Relaxed crystal structures

InGa (P4/mmm), relaxed in r2SCAN+rVV10:
{"group": "P4/mmm", "cell": {"a": 3.218, "c": 4.192}, "sites": [["In", "1a", 0, 0, 0], ["Ga", "1d", 0.5, 0.5, 0.5]]}

InGa (P4/mmm), relaxed in PBEsol:
{"group": "P4/mmm", "cell": {"a": 3.236, "c": 4.149}, "sites": [["In", "1a", 0, 0, 0], ["Ga", "1d", 0.5, 0.5, 0.5]]}

InSn (P4/mmm), relaxed in r2SCAN+rVV10:
{"group": "P4/mmm", "cell": {"a": 3.504, "c": 4.27}, "sites": [["In", "1a", 0, 0, 0], ["Sn", "1d", 0.5, 0.5, 0.5]]}

CdIn (P4/mmm), relaxed in r2SCAN+rVV10:
{"group": "P4/mmm", "cell": {"a": 3.234, "c": 4.462}, "sites": [["In", "1a", 0, 0, 0], ["Cd", "1d", 0.5, 0.5, 0.5]]}

AgIn (Pm-3m), relaxed in r2SCAN+rVV10:
{"group": "Pm-3m", "cell": {"a": 3.433}, "sites": [["In", "1a", 0, 0, 0], ["Ag", "1b", 0.5, 0.5, 0.5]]}

AgCd (Pm-3m), relaxed in r2SCAN+rVV10:
{"group": "Pm-3m", "cell": {"a": 3.322}, "sites": [["Cd", "1a", 0, 0, 0], ["Ag", "1b", 0.5, 0.5, 0.5]]}

CdIn (R-3m), relaxed in r2SCAN+rVV10:
{"group": "R-3m", "cell": {"a": 3.472, "c": 13.585}, "sites": [["Cd", "3a", 0, 0, 0], ["In", "3b", 0, 0, 0.5]]}

PdIn (Pm-3m), relaxed in r2SCAN+rVV10:
{"group": "Pm-3m", "cell": {"a": 3.252}, "sites": [["In", "1a", 0, 0, 0], ["Pd", "1b", 0.5, 0.5, 0.5]]}

ZnIn (R-3m), relaxed in r2SCAN+rVV10:
{"group": "R-3m", "cell": {"a": 3.326, "c": 12.579}, "sites": [["Zn", "3a", 0, 0, 0], ["In", "3b", 0, 0, 0.5]]}

ZnIn (P63/mmc), relaxed in r2SCAN+rVV10:
{"group": "P6_3/mmc", "cell": {"a": 4.355, "c": 5.034}, "sites": [["Zn", "2a", 0, 0, 0], ["In", "2c", "1/3", "2/3", 0.25]]}

HgIn (P4/mmm), relaxed in r2SCAN+rVV10:
{"group": "P4/mmm", "cell": {"a": 3.422, "c": 4.198}, "sites": [["In", "1a", 0, 0, 0], ["Hg", "1d", 0.5, 0.5, 0.5]]}

CdIn (P63/mmc), relaxed in r2SCAN+rVV10:
{"group": "P6_3/mmc", "cell": {"a": 4.577, "c": 5.648}, "sites": [["Cd", "2a", 0, 0, 0], ["In", "2c", "1/3", "2/3", 0.25]]}

CdIn (P4/nmm), relaxed in r2SCAN+rVV10:
{"group": "P4/nmm", "origin": 2, "cell": {"a": 3.237, "c": 8.893}, "sites": [["Cd", "2c", 0.25, 0.25, 0.113], ["In", "2c", 0.25, 0.25, 0.6372]]}
